Relaxed structures from a DFT study of interstitial Na at the prismatic stacking fault on (11-20) in AlN (P63mc)

They can include metastable forms and reference structures, such as a clean host or a free molecule. Learned potentials proposed many of the starting structures, and made any amorphous part.

A guest at one site (Al120N120Na, charge +1), relaxed in r2SCAN:
241
Lattice="9.9579 0 0 0 10.7633 0 -2.4895 0 23.4933" pbc="T T T"
Al 0.014 0.898 0.721
N 3.094 0.898 0.719
Al 4.993 0.898 0.723
N 8.073 0.898 0.718
N 0.605 4.488 0.718
Al 2.503 4.488 0.723
N 5.585 4.489 0.725
Al 7.484 4.488 0.725
Al 0.015 6.28 0.72
N 3.095 6.28 0.717
Al 4.994 6.281 0.724
N 8.074 6.28 0.718
N 0.605 9.869 0.716
Al 2.504 9.869 0.721
N 5.584 9.87 0.718
Al 7.483 9.869 0.721
N 0.605 1.797 2.269
Al 2.504 1.797 2.271
N 5.584 1.797 2.27
Al 7.484 1.797 2.271
Al 0.015 3.589 2.27
N 3.095 3.589 2.269
Al 4.994 3.589 2.274
N 8.075 3.589 2.271
N 0.606 7.179 2.267
Al 2.504 7.18 2.268
N 5.585 7.18 2.27
Al 7.484 7.179 2.27
Al 0.015 8.971 2.269
N 3.095 8.971 2.268
Al 4.994 8.972 2.27
N 8.074 8.971 2.269
Al 0.015 0.898 3.819
N 3.095 0.9 3.821
Al 4.994 0.898 3.82
N 8.074 0.899 3.821
N 0.606 4.488 3.819
Al 2.504 4.49 3.816
N 5.585 4.488 3.821
Al 7.484 4.489 3.82
Al 0.015 6.28 3.817
N 3.095 6.282 3.817
Al 4.995 6.281 3.819
N 8.074 6.281 3.82
N 0.605 9.869 3.818
Al 2.504 9.871 3.818
N 5.584 9.87 3.82
Al 7.483 9.87 3.819
N 0.605 1.795 5.373
Al 2.504 1.8 5.368
N 5.584 1.795 5.374
Al 7.483 1.799 5.37
Al 0.015 3.587 5.366
N 3.095 3.592 5.366
Al 4.994 3.588 5.366
N 8.074 3.591 5.372
N 0.605 7.177 5.369
Al 2.504 7.183 5.363
N 5.585 7.178 5.371
Al 7.483 7.181 5.368
Al 0.014 8.97 5.367
N 3.094 8.976 5.371
Al 4.994 8.971 5.368
N 8.073 8.974 5.373
Al 0.011 0.89 6.914
N 3.092 0.911 6.925
Al 4.99 0.891 6.917
N 8.071 0.907 6.926
N 0.605 4.479 6.921
Al 2.502 4.498 6.903
N 5.584 4.48 6.919
Al 7.482 4.496 6.913
Al 0.012 6.269 6.91
N 3.094 6.289 6.915
Al 4.993 6.272 6.911
N 8.073 6.287 6.922
N 0.603 9.864 6.921
Al 2.5 9.885 6.911
N 5.583 9.864 6.922
Al 7.48 9.88 6.914
N 0.608 1.785 8.474
Al 2.501 1.817 8.476
N 5.585 1.786 8.477
Al 7.478 1.816 8.475
Al 0.013 3.566 8.468
N 3.103 3.598 8.457
Al 4.995 3.568 8.465
N 8.082 3.595 8.469
N 0.61 7.172 8.461
Al 2.5 7.215 8.45
N 5.593 7.175 8.464
Al 7.483 7.2 8.468
Al 0.01 8.949 8.465
N 3.1 8.99 8.464
Al 4.991 8.953 8.468
N 8.077 8.98 8.469
Al 2.507 4.52 9.94
Al 0.009 0.882 9.982
Al 4.989 0.89 9.992
N 3.093 0.958 10.006
N 8.071 0.956 10.001
N 0.613 4.432 9.99
N 5.604 4.436 9.977
Al 7.493 4.497 9.978
Al 0.02 6.287 9.981
Al 4.998 6.289 9.979
N 8.086 6.348 9.997
N 3.1 6.371 9.973
N 0.608 9.794 9.996
N 5.585 9.8 10
Al 2.504 9.865 9.987
Al 7.481 9.863 9.988
N 3.153 4.457 11.712
N 0.601 0.944 11.79
Al 2.497 0.878 11.799
Al 7.462 0.88 11.79
N 5.572 0.951 11.806
N 8.064 4.421 11.8
Al 0 4.498 11.779
Al 5.044 4.499 11.768
N 0.612 6.344 11.796
Al 2.508 6.299 11.761
N 5.595 6.348 11.793
Al 7.487 6.284 11.791
N 3.092 9.791 11.807
N 8.074 9.796 11.802
Al 0.011 9.852 11.79
Al 4.991 9.857 11.796
Al 2.588 3.636 13.166
Al -0.059 1.779 13.264
N 3.074 1.781 13.346
Al 4.981 1.804 13.323
N 8.036 1.777 13.331
N 0.607 3.605 13.302
N 5.559 3.595 13.325
Al 7.455 3.567 13.317
N 3.093 7.131 13.321
Al 0.005 7.194 13.317
Al 4.987 7.183 13.317
N 8.073 7.157 13.333
Al 2.493 8.902 13.305
Al 7.476 8.937 13.317
N 0.603 8.971 13.331
N 5.588 8.962 13.323
Al 2.59 0.697 14.892
N 0.592 0.865 14.89
N 5.545 0.886 14.888
Al 7.45 0.872 14.889
Na 1.628 2.684 14.895
N 3.073 4.449 14.887
Al 4.981 4.492 14.888
N 8.031 4.472 14.887
Al -0.058 4.555 14.89
N 0.591 6.299 14.886
Al 2.491 6.256 14.887
N 5.564 6.282 14.886
Al 7.457 6.278 14.888
N 3.125 9.739 14.886
Al -0.014 9.848 14.889
Al 5.023 9.827 14.889
N 8.048 9.847 14.886
N 3.071 1.788 16.431
N 8.027 1.783 16.444
N 8.065 7.163 16.44
N 0.595 8.965 16.444
Al -0.06 1.755 16.507
Al 4.982 1.784 16.453
N 0.596 3.602 16.471
N 5.546 3.591 16.453
Al 7.453 3.585 16.455
N 3.083 7.136 16.452
Al 0.004 7.175 16.454
Al 4.987 7.164 16.453
Al 2.493 8.921 16.466
N 5.581 8.956 16.452
Al 7.477 8.956 16.453
Al 2.602 3.669 16.606
N 0.59 0.885 18.018
Al 2.491 0.888 18.009
N 5.564 0.892 18.002
Al 7.458 0.884 18.017
N -1.906 4.479 18.001
Al -0.008 4.49 18.024
Al 5.028 4.499 18.041
N 0.597 6.278 18.006
Al 2.494 6.3 18.037
N 5.586 6.287 18.007
Al 7.481 6.282 18.008
N -1.894 9.861 17.998
Al 0.004 9.853 18.012
N 3.082 9.858 17.992
Al 4.984 9.858 18.005
N 3.129 4.527 18.096
N -1.892 1.789 19.552
Al 0.006 1.791 19.574
N 3.084 1.795 19.551
Al 4.986 1.792 19.565
N 0.598 3.587 19.561
Al 2.496 3.586 19.609
N 5.587 3.581 19.57
Al 7.481 3.582 19.571
N -1.888 7.175 19.554
Al 0.009 7.177 19.568
N 3.092 7.189 19.569
Al 4.992 7.181 19.567
N 0.6 8.968 19.557
Al 2.498 8.976 19.568
N 5.578 8.972 19.555
Al 7.477 8.968 19.562
N 0.602 0.896 21.112
Al 2.5 0.897 21.119
N 5.579 0.897 21.108
Al 7.478 0.895 21.116
N -1.886 4.486 21.109
Al 0.011 4.488 21.122
N 3.094 4.49 21.131
Al 4.994 4.486 21.125
N 0.604 6.278 21.109
Al 2.503 6.283 21.124
N 5.581 6.279 21.108
Al 7.481 6.279 21.114
N -1.889 9.867 21.105
Al 0.01 9.867 21.115
N 3.091 9.872 21.108
Al 4.991 9.868 21.114
N -1.886 1.795 22.658
Al 0.012 1.795 22.668
N 3.093 1.797 22.661
Al 4.993 1.796 22.667
N 0.604 3.587 22.663
Al 2.502 3.589 22.679
N 5.584 3.587 22.665
Al 7.482 3.588 22.667
N -1.886 7.178 22.658
Al 0.013 7.178 22.666
N 3.094 7.181 22.664
Al 4.993 7.179 22.666
N 0.604 8.97 22.659
Al 2.503 8.972 22.666
N 5.583 8.971 22.659
Al 7.481 8.97 22.664

A guest at one site (Al120N120Na, charge +1), relaxed in r2SCAN:
241
Lattice="9.9579 0 0 0 10.7633 0 -2.4895 0 23.4933" pbc="T T T"
Al 0.014 0.897 0.716
N 3.094 0.897 0.715
Al 4.993 0.898 0.718
N 8.073 0.897 0.716
N 0.605 4.486 0.715
Al 2.504 4.485 0.717
N 5.584 4.486 0.717
Al 7.483 4.485 0.717
Al 0.014 6.278 0.716
N 3.094 6.277 0.713
Al 4.993 6.278 0.719
N 8.074 6.277 0.716
N 0.605 9.868 0.715
Al 2.504 9.868 0.716
N 5.584 9.869 0.718
Al 7.483 9.868 0.718
N 0.604 1.794 2.268
Al 2.504 1.794 2.266
N 5.584 1.794 2.269
Al 7.483 1.794 2.267
Al 0.014 3.586 2.265
N 3.094 3.586 2.267
Al 4.993 3.586 2.266
N 8.073 3.586 2.267
N 0.605 7.176 2.265
Al 2.503 7.176 2.262
N 5.584 7.176 2.267
Al 7.483 7.176 2.266
Al 0.014 8.969 2.265
N 3.094 8.968 2.265
Al 4.994 8.969 2.266
N 8.073 8.968 2.267
Al 0.013 0.894 3.816
N 3.093 0.896 3.819
Al 4.993 0.894 3.817
N 8.072 0.896 3.82
N 0.604 4.483 3.818
Al 2.503 4.484 3.815
N 5.582 4.482 3.82
Al 7.481 4.484 3.816
Al 0.013 6.275 3.812
N 3.094 6.276 3.81
Al 4.993 6.275 3.812
N 8.072 6.276 3.817
N 0.604 9.865 3.818
Al 2.503 9.867 3.812
N 5.583 9.866 3.818
Al 7.482 9.867 3.816
Al 2.501 7.176 5.349
N 0.602 1.789 5.373
Al 2.501 1.794 5.366
N 5.581 1.789 5.374
Al 7.481 1.794 5.367
Al 0.012 3.582 5.363
N 3.091 3.585 5.371
Al 4.99 3.58 5.365
N 8.07 3.587 5.372
N 0.602 7.172 5.367
N 5.583 7.172 5.365
Al 7.482 7.176 5.362
Al 0.012 8.965 5.363
N 3.092 8.969 5.366
Al 4.993 8.965 5.363
N 8.071 8.969 5.372
Al 0.009 0.885 6.914
N 3.09 0.904 6.926
Al 4.988 0.884 6.915
N 8.069 0.902 6.926
N 0.6 4.473 6.921
Al 2.498 4.487 6.913
N 5.576 4.47 6.926
Al 7.474 4.489 6.912
Al 0.008 6.263 6.904
N 3.091 6.277 6.897
Al 4.99 6.262 6.9
N 8.07 6.279 6.918
N 0.602 9.858 6.921
Al 2.499 9.879 6.903
N 5.581 9.857 6.92
Al 7.478 9.875 6.913
Al 2.495 7.201 8.415
N 5.597 7.166 8.45
N 0.606 1.782 8.476
Al 2.498 1.808 8.478
N 5.582 1.778 8.478
Al 7.475 1.808 8.475
Al 0.004 3.56 8.46
N 3.087 3.593 8.483
Al 4.98 3.557 8.472
N 8.071 3.59 8.472
N 0.605 7.164 8.462
Al 7.482 7.197 8.458
Al 0.008 8.948 8.466
Al 4.992 8.942 8.462
N 3.098 8.972 8.454
N 8.077 8.975 8.47
N 3.138 6.336 9.911
Al 0.012 0.885 9.989
N 3.097 0.937 10.002
Al 4.996 0.877 9.992
N 8.076 0.952 10.002
N 0.593 4.428 9.988
N 5.578 4.415 10
Al 2.494 4.485 10.005
Al 7.464 4.482 9.98
Al -0.007 6.288 9.979
Al 5.032 6.263 9.958
N 8.056 6.336 9.998
N 0.606 9.796 9.998
N 5.586 9.785 9.997
Al 2.5 9.853 9.97
Al 7.482 9.859 9.992
Al 2.598 6.502 11.627
Al -0.06 4.412 11.734
Al 2.498 0.833 11.789
N 5.59 0.935 11.799
Al 7.483 0.879 11.799
N 0.607 0.953 11.805
N 3.078 4.447 11.814
N 8.036 4.414 11.801
Al 4.975 4.492 11.797
N 5.555 6.35 11.797
Al 7.457 6.279 11.794
N 0.617 6.414 11.763
N 3.089 9.739 11.786
Al 4.994 9.846 11.795
N 8.073 9.789 11.805
Al 0.009 9.866 11.796
N 3.129 1.674 13.328
Al -0.009 1.789 13.331
Al 5.022 1.772 13.329
N 8.058 1.777 13.334
Al 2.591 3.395 13.304
N 0.6 3.566 13.322
N 5.551 3.584 13.33
Al 7.448 3.554 13.329
Na 1.646 5.392 13.302
Al 4.987 7.2 13.339
N 8.039 7.163 13.334
Al -0.053 7.265 13.317
N 0.598 9.004 13.345
N 5.574 8.979 13.342
Al 7.46 8.959 13.333
N 3.084 7.164 13.351
Al 2.49 8.954 13.351
N 0.596 0.907 14.894
Al 2.491 0.858 14.916
N 5.581 0.897 14.899
Al 7.475 0.882 14.902
Al -0.054 4.462 14.944
N 3.068 4.48 14.872
Al 4.978 4.486 14.897
N 8.031 4.471 14.887
N 0.601 6.3 14.906
N 5.549 6.289 14.902
Al 7.454 6.271 14.901
N 3.087 9.841 14.908
Al 0 9.882 14.907
Al 4.988 9.871 14.904
N 8.064 9.855 14.89
Al 2.592 6.351 15.054
N 3.083 1.792 16.438
N 8.064 1.791 16.443
N 5.564 3.591 16.444
N 8.055 7.171 16.443
Al 0.004 1.79 16.459
Al 4.986 1.793 16.452
N 0.59 3.585 16.455
Al 2.492 3.585 16.45
Al 7.46 3.579 16.46
Al -0.005 7.185 16.463
N 3.128 7.22 16.539
Al 5.027 7.194 16.486
N 0.598 8.975 16.451
Al 2.495 8.995 16.486
N 5.587 8.983 16.453
Al 7.482 8.974 16.455
N 0.6 0.9 18.002
Al 2.499 0.908 18.014
N 5.579 0.904 18.001
Al 7.478 0.898 18.008
N -1.891 4.482 17.997
Al 0.007 4.487 18.016
N 3.084 4.49 17.995
Al 4.987 4.487 18.009
N 0.599 6.282 18.003
N 5.587 6.276 18.016
Al 7.482 6.275 18.015
N -1.888 9.868 18.002
Al 0.009 9.872 18.015
N 3.093 9.884 18.017
Al 4.993 9.876 18.014
Al 2.496 6.28 18.053
N -1.888 1.796 19.552
Al 0.01 1.797 19.562
N 3.092 1.802 19.555
Al 4.991 1.798 19.561
N 0.602 3.59 19.555
Al 2.5 3.591 19.563
N 5.579 3.591 19.552
Al 7.478 3.588 19.56
N -1.886 7.178 19.554
Al 0.011 7.181 19.566
N 3.094 7.183 19.576
Al 4.994 7.179 19.571
N 0.604 8.972 19.555
Al 2.503 8.977 19.571
N 5.582 8.972 19.555
Al 7.481 8.971 19.561
N 0.604 0.899 21.105
Al 2.503 0.901 21.112
N 5.582 0.899 21.105
Al 7.481 0.898 21.11
N -1.886 4.487 21.104
Al 0.012 4.487 21.113
N 3.093 4.489 21.106
Al 4.993 4.488 21.112
N 0.603 6.279 21.107
Al 2.502 6.281 21.125
N 5.584 6.279 21.111
Al 7.482 6.279 21.112
N -1.886 9.869 21.105
Al 0.013 9.87 21.112
N 3.094 9.873 21.112
Al 4.993 9.87 21.113
N -1.885 1.796 22.657
Al 0.014 1.796 22.661
N 3.094 1.797 22.659
Al 4.993 1.796 22.661
N 0.604 3.588 22.657
Al 2.504 3.588 22.662
N 5.583 3.588 22.657
Al 7.482 3.588 22.66
N -1.885 7.178 22.657
Al 0.014 7.178 22.661
N 3.095 7.18 22.665
Al 4.994 7.178 22.664
N 0.605 8.97 22.657
Al 2.504 8.972 22.664
N 5.584 8.97 22.658
Al 7.483 8.97 22.66

A guest at one site (Al120N120Na, charge +1), relaxed in r2SCAN:
241
Lattice="9.9579 0 0 0 10.7633 0 -2.4895 0 23.4933" pbc="T T T"
Al 0.015 0.898 0.723
N 3.095 0.897 0.723
Al 4.994 0.898 0.724
N 8.074 0.897 0.721
N 0.605 4.486 0.722
Al 2.504 4.486 0.724
N 5.584 4.486 0.722
Al 7.483 4.486 0.723
Al 0.015 6.278 0.723
N 3.095 6.277 0.724
Al 4.994 6.278 0.724
N 8.074 6.278 0.722
N 0.605 9.869 0.72
Al 2.504 9.868 0.726
N 5.585 9.869 0.723
Al 7.483 9.868 0.722
N 0.605 1.797 2.273
Al 2.504 1.797 2.273
N 5.584 1.797 2.274
Al 7.483 1.797 2.271
Al 0.014 3.589 2.273
N 3.094 3.589 2.275
Al 4.994 3.589 2.273
N 8.073 3.589 2.274
N 0.605 7.178 2.272
Al 2.504 7.178 2.273
N 5.584 7.178 2.274
Al 7.483 7.178 2.271
Al 0.014 8.97 2.268
N 3.095 8.97 2.274
Al 4.994 8.97 2.272
N 8.073 8.97 2.272
Al 0.014 0.899 3.821
N 3.093 0.901 3.826
Al 4.992 0.899 3.822
N 8.073 0.9 3.824
N 0.604 4.487 3.825
Al 2.503 4.489 3.823
N 5.583 4.487 3.826
Al 7.482 4.489 3.822
Al 0.014 6.279 3.819
N 3.094 6.281 3.825
Al 4.993 6.28 3.822
N 8.073 6.281 3.824
N 0.605 9.871 3.816
Al 2.504 9.871 3.818
N 5.583 9.87 3.823
Al 7.482 9.871 3.818
N 0.602 1.797 5.378
Al 2.501 1.802 5.372
N 5.581 1.796 5.378
Al 7.48 1.801 5.369
Al 0.012 3.589 5.373
N 3.092 3.594 5.38
Al 4.991 3.589 5.374
N 8.071 3.593 5.379
N 0.603 7.177 5.373
Al 2.504 7.182 5.369
N 5.582 7.177 5.378
Al 7.481 7.181 5.37
Al 0.012 8.97 5.356
N 3.094 8.975 5.372
Al 4.993 8.97 5.368
N 8.071 8.974 5.373
Al 0.009 0.896 6.919
N 3.087 0.913 6.933
Al 4.985 0.894 6.918
N 8.069 0.91 6.927
N 0.601 4.478 6.932
Al 2.499 4.499 6.921
N 5.58 4.481 6.932
Al 7.478 4.498 6.921
Al 0.01 6.267 6.91
N 3.092 6.289 6.927
Al 4.989 6.271 6.919
N 8.07 6.288 6.927
N 0.602 9.869 6.903
Al 2.501 9.884 6.906
N 5.581 9.867 6.925
Al 7.476 9.883 6.91
Al 0.006 8.946 8.422
N 0.598 1.79 8.489
Al 2.491 1.826 8.479
N 5.582 1.793 8.478
Al 7.473 1.823 8.467
Al 0.009 3.575 8.485
N 3.093 3.604 8.484
Al 4.986 3.575 8.482
N 8.075 3.601 8.483
N 0.609 7.175 8.46
Al 2.503 7.204 8.469
N 5.588 7.172 8.477
Al 7.477 7.198 8.472
Al 4.993 8.949 8.465
N 3.108 8.981 8.456
N 8.074 8.982 8.468
N 0.649 9.81 9.917
Al 0.005 0.898 10.011
Al 4.975 0.901 9.986
N 3.089 0.967 10.006
N 8.062 0.954 9.994
N 0.608 4.446 10.009
N 5.587 4.431 10.009
Al 2.507 4.506 9.999
Al 7.481 4.498 9.996
Al 0.011 6.294 9.977
Al 4.993 6.288 9.998
N 3.097 6.361 10.003
N 8.075 6.351 10.004
N 5.567 9.81 10.004
Al 2.543 9.883 9.964
Al 7.462 9.858 9.986
Al 0.108 9.644 11.633
Al 7.409 0.971 11.74
N 0.589 0.936 11.82
Al 2.486 0.892 11.803
N 5.547 0.969 11.808
N 3.101 4.448 11.806
N 8.076 4.43 11.811
Al 0.009 4.55 11.795
Al 4.994 4.504 11.805
Al 2.505 6.3 11.801
Al 7.477 6.28 11.803
N 0.6 6.407 11.793
N 5.584 6.357 11.811
N 8.086 9.732 11.769
N 3.066 9.796 11.804
Al 4.968 9.867 11.801
N 3.062 1.799 13.337
Al 4.959 1.829 13.336
N 8.069 1.817 13.328
Al 0.102 1.988 13.31
Al 2.533 3.611 13.335
N 5.569 3.606 13.34
Al 7.46 3.594 13.338
N 0.64 3.709 13.335
N 3.085 7.168 13.348
Al 4.971 7.187 13.339
Al 2.498 8.946 13.346
Al 7.416 8.881 13.324
N 5.55 8.983 13.34
Na -0.843 10.754 13.308
N 8.067 7.142 13.351
Al 0.001 7.192 13.358
N 0.595 8.982 13.358
N 0.579 0.903 14.878
Al 2.489 0.897 14.903
N 5.542 0.912 14.894
Al 0.002 4.525 14.922
N 3.091 4.486 14.905
Al 4.986 4.501 14.908
N 8.065 4.477 14.9
N 0.598 6.305 14.914
Al 2.499 6.276 14.911
N 5.575 6.292 14.896
Al 7.469 6.265 14.913
N 8.07 9.846 14.913
N 3.06 9.858 14.908
Al 4.965 9.875 14.908
Al 7.415 0.921 14.951
Al 0.103 9.795 15.061
N 0.594 3.591 16.445
N 5.575 3.592 16.449
N 5.566 8.975 16.45
Al 0.002 1.798 16.456
N 3.076 1.793 16.45
Al 4.971 1.804 16.467
N 8.059 1.798 16.461
Al 2.497 3.59 16.459
Al 7.473 3.593 16.465
Al 0.006 7.151 16.492
N 3.098 7.163 16.459
Al 4.993 7.172 16.462
N 8.067 7.171 16.457
N 0.638 8.926 16.545
Al 2.538 8.952 16.493
Al 7.464 8.961 16.469
N 0.595 0.893 18.002
Al 2.497 0.896 18.016
N 5.577 0.901 18.003
Al 7.476 0.896 18.023
N -1.889 4.483 18.009
Al 0.009 4.475 18.02
N 3.09 4.479 18.007
Al 4.988 4.485 18.014
N 0.603 6.262 18.024
Al 2.504 6.27 18.021
N 5.581 6.278 18.008
Al 7.478 6.275 18.021
N -1.89 9.864 18.009
N 3.098 9.87 18.022
Al 4.993 9.871 18.021
Al 0.007 9.866 18.06
N -1.887 1.793 19.561
Al 0.011 1.792 19.569
N 3.09 1.792 19.559
Al 4.989 1.795 19.567
N 0.602 3.581 19.561
Al 2.502 3.585 19.567
N 5.58 3.587 19.558
Al 7.479 3.586 19.568
N -1.885 7.175 19.562
Al 0.014 7.17 19.577
N 3.093 7.174 19.561
Al 4.992 7.175 19.567
N 0.605 8.963 19.583
Al 2.505 8.967 19.577
N 5.583 8.968 19.561
Al 7.48 8.965 19.572
N 0.604 0.894 21.113
Al 2.503 0.896 21.118
N 5.582 0.896 21.11
Al 7.481 0.896 21.119
N -1.886 4.484 21.111
Al 0.014 4.482 21.119
N 3.093 4.484 21.111
Al 4.992 4.485 21.116
N 0.605 6.273 21.118
Al 2.504 6.276 21.12
N 5.583 6.277 21.112
Al 7.482 6.276 21.119
N -1.886 9.867 21.114
Al 0.013 9.866 21.131
N 3.095 9.867 21.117
Al 4.993 9.867 21.119
N -1.885 1.795 22.664
Al 0.014 1.795 22.668
N 3.094 1.795 22.663
Al 4.993 1.795 22.666
N 0.605 3.586 22.665
Al 2.504 3.587 22.668
N 5.584 3.587 22.663
Al 7.483 3.587 22.667
N -1.884 7.176 22.663
Al 0.015 7.175 22.671
N 3.095 7.176 22.665
Al 4.994 7.176 22.667
N 0.606 8.967 22.671
Al 2.505 8.968 22.671
N 5.584 8.968 22.664
Al 7.482 8.968 22.668

A guest at one site (Al120N120Na, charge +1), relaxed in r2SCAN:
241
Lattice="9.9579 0 0 0 10.7633 0 -2.4895 0 23.4933" pbc="T T T"
Al 0.016 0.902 0.719
N 3.096 0.901 0.717
Al 4.994 0.902 0.723
N 8.075 0.901 0.72
N 0.606 4.492 0.718
Al 2.505 4.492 0.719
N 5.585 4.493 0.721
Al 7.484 4.492 0.721
Al 0.015 6.284 0.72
N 3.095 6.284 0.718
Al 4.995 6.285 0.721
N 8.074 6.284 0.719
N 0.606 9.873 0.718
Al 2.505 9.872 0.72
N 5.585 9.873 0.72
Al 7.484 9.873 0.72
N 0.606 1.8 2.269
Al 2.504 1.8 2.265
N 5.585 1.8 2.27
Al 7.484 1.8 2.269
Al 0.015 3.592 2.268
N 3.095 3.592 2.268
Al 4.995 3.592 2.269
N 8.074 3.592 2.271
N 0.606 7.181 2.271
Al 2.505 7.181 2.269
N 5.585 7.181 2.272
Al 7.484 7.181 2.27
Al 0.015 8.973 2.268
N 3.095 8.973 2.27
Al 4.994 8.973 2.27
N 8.074 8.973 2.27
Al 0.014 0.899 3.815
N 3.095 0.899 3.813
Al 4.994 0.899 3.815
N 8.074 0.9 3.82
N 0.605 4.489 3.821
Al 2.504 4.491 3.815
N 5.584 4.489 3.821
Al 7.483 4.49 3.819
Al 0.014 6.281 3.819
N 3.094 6.283 3.822
Al 4.994 6.281 3.82
N 8.073 6.283 3.823
N 0.605 9.87 3.821
Al 2.504 9.871 3.818
N 5.583 9.869 3.823
Al 7.483 9.871 3.819
N 0.604 1.796 5.37
Al 2.502 1.8 5.353
N 5.584 1.795 5.369
Al 7.483 1.8 5.365
Al 0.013 3.589 5.366
N 3.094 3.593 5.369
Al 4.994 3.588 5.366
N 8.072 3.593 5.375
N 0.603 7.177 5.376
Al 2.502 7.181 5.369
N 5.582 7.176 5.377
Al 7.482 7.181 5.37
Al 0.013 8.969 5.366
N 3.093 8.973 5.375
Al 4.992 8.968 5.368
N 8.071 8.974 5.375
Al 0.009 0.886 6.907
N 3.093 0.901 6.9
Al 4.991 0.886 6.903
N 8.072 0.903 6.921
N 0.603 4.482 6.924
Al 2.5 4.502 6.906
N 5.582 4.481 6.923
Al 7.479 4.498 6.916
Al 0.01 6.272 6.918
N 3.091 6.291 6.929
Al 4.989 6.271 6.918
N 8.07 6.289 6.929
N 0.601 9.86 6.924
Al 2.499 9.874 6.916
N 5.577 9.857 6.929
Al 7.476 9.876 6.915
Al 2.496 1.824 8.418
N 0.606 1.787 8.465
N 5.598 1.789 8.453
Al 7.483 1.821 8.461
Al 0.01 3.571 8.469
N 3.099 3.595 8.457
Al 4.993 3.566 8.465
N 8.079 3.598 8.473
N 0.607 7.169 8.479
Al 2.499 7.195 8.481
N 5.583 7.165 8.481
Al 7.476 7.195 8.479
Al 0.005 8.947 8.463
Al 4.981 8.944 8.476
N 3.088 8.98 8.486
N 8.072 8.977 8.475
N 3.139 0.96 9.914
Al -0.006 0.912 9.982
Al 5.034 0.887 9.961
N 8.057 0.96 10.001
N 0.607 4.419 10.001
N 5.587 4.408 10
Al 2.502 4.476 9.973
Al 7.483 4.482 9.995
Al 0.014 6.272 9.993
N 3.098 6.324 10.005
Al 4.997 6.264 9.996
N 8.077 6.339 10.006
N 0.594 9.816 9.991
N 5.579 9.802 10.003
Al 2.495 9.872 10.008
Al 7.465 9.869 9.983
Al 2.599 1.126 11.63
Al -0.059 9.799 11.737
Al 7.458 0.903 11.797
N 0.619 1.037 11.766
N 5.557 0.973 11.801
N 3.09 4.363 11.789
N 8.074 4.413 11.808
Al 0.01 4.49 11.799
Al 4.995 4.47 11.798
Al 2.499 6.22 11.792
N 0.608 6.339 11.808
N 5.591 6.322 11.803
Al 7.484 6.265 11.802
N 3.079 9.834 11.817
N 8.038 9.801 11.804
Al 4.976 9.878 11.8
Na 1.647 0.016 13.305
Al 4.988 1.824 13.342
N 8.041 1.787 13.337
Al -0.051 1.889 13.32
N 0.599 3.628 13.348
N 5.575 3.602 13.345
Al 7.461 3.582 13.336
N 3.13 7.061 13.331
Al -0.008 7.176 13.335
Al 5.023 7.159 13.332
N 8.059 7.164 13.337
Al 2.593 8.782 13.307
Al 7.449 8.94 13.332
N 0.601 8.953 13.325
N 5.552 8.97 13.333
N 3.086 1.788 13.355
Al 2.491 3.578 13.355
N 0.603 0.923 14.909
N 5.551 0.912 14.905
Al 7.455 0.894 14.904
Al 0.002 4.505 14.91
N 3.088 4.465 14.911
Al 4.989 4.494 14.908
N 8.065 4.478 14.893
Al 2.493 6.245 14.919
N 0.597 6.293 14.897
N 5.582 6.284 14.902
Al 7.476 6.269 14.905
Al -0.053 9.849 14.947
N 3.07 9.866 14.875
Al 4.979 9.873 14.9
N 8.032 9.858 14.89
Al 2.593 0.975 15.058
N 8.056 1.795 16.447
N 3.084 7.179 16.441
N 8.065 7.178 16.446
N 5.566 8.977 16.447
Al -0.004 1.809 16.466
N 3.129 1.843 16.542
Al 5.028 1.818 16.489
N 0.599 3.599 16.454
Al 2.497 3.619 16.489
N 5.588 3.607 16.456
Al 7.483 3.598 16.459
Al 0.005 7.176 16.462
Al 4.987 7.18 16.456
N 0.591 8.972 16.458
Al 2.493 8.972 16.453
Al 7.461 8.965 16.463
N 0.6 0.906 18.006
N 5.589 0.9 18.019
Al 7.484 0.899 18.018
N -1.886 4.492 18.005
Al 0.01 4.495 18.018
N 3.094 4.508 18.02
Al 4.994 4.5 18.018
N 0.601 6.287 18.006
Al 2.5 6.295 18.017
N 5.58 6.291 18.004
Al 7.479 6.285 18.011
N -1.89 9.869 18
Al 0.008 9.873 18.019
N 3.085 9.877 17.999
Al 4.988 9.874 18.012
Al 2.497 0.904 18.056
N -1.884 1.802 19.558
Al 0.012 1.804 19.569
N 3.095 1.807 19.579
Al 4.995 1.803 19.574
N 0.605 3.595 19.559
Al 2.504 3.6 19.574
N 5.583 3.596 19.558
Al 7.482 3.595 19.564
N -1.887 7.183 19.555
Al 0.011 7.184 19.565
N 3.093 7.189 19.558
Al 4.992 7.185 19.564
N 0.603 8.977 19.558
Al 2.501 8.978 19.566
N 5.58 8.978 19.555
Al 7.479 8.975 19.564
N 0.604 0.903 21.11
Al 2.503 0.904 21.128
N 5.586 0.903 21.114
Al 7.484 0.903 21.116
N -1.885 4.493 21.108
Al 0.014 4.494 21.116
N 3.095 4.497 21.115
Al 4.994 4.494 21.117
N 0.605 6.286 21.108
Al 2.504 6.288 21.116
N 5.584 6.286 21.108
Al 7.483 6.285 21.113
N -1.885 9.874 21.107
Al 0.014 9.874 21.116
N 3.094 9.876 21.11
Al 4.994 9.875 21.115
N -1.884 1.802 22.661
Al 0.015 1.802 22.665
N 3.096 1.803 22.668
Al 4.995 1.802 22.667
N 0.606 3.594 22.66
Al 2.505 3.595 22.667
N 5.585 3.594 22.661
Al 7.484 3.594 22.664
N -1.884 7.183 22.66
Al 0.015 7.183 22.664
N 3.095 7.184 22.662
Al 4.994 7.183 22.664
N 0.606 8.975 22.66
Al 2.505 8.976 22.665
N 5.584 8.975 22.66
Al 7.483 8.975 22.663
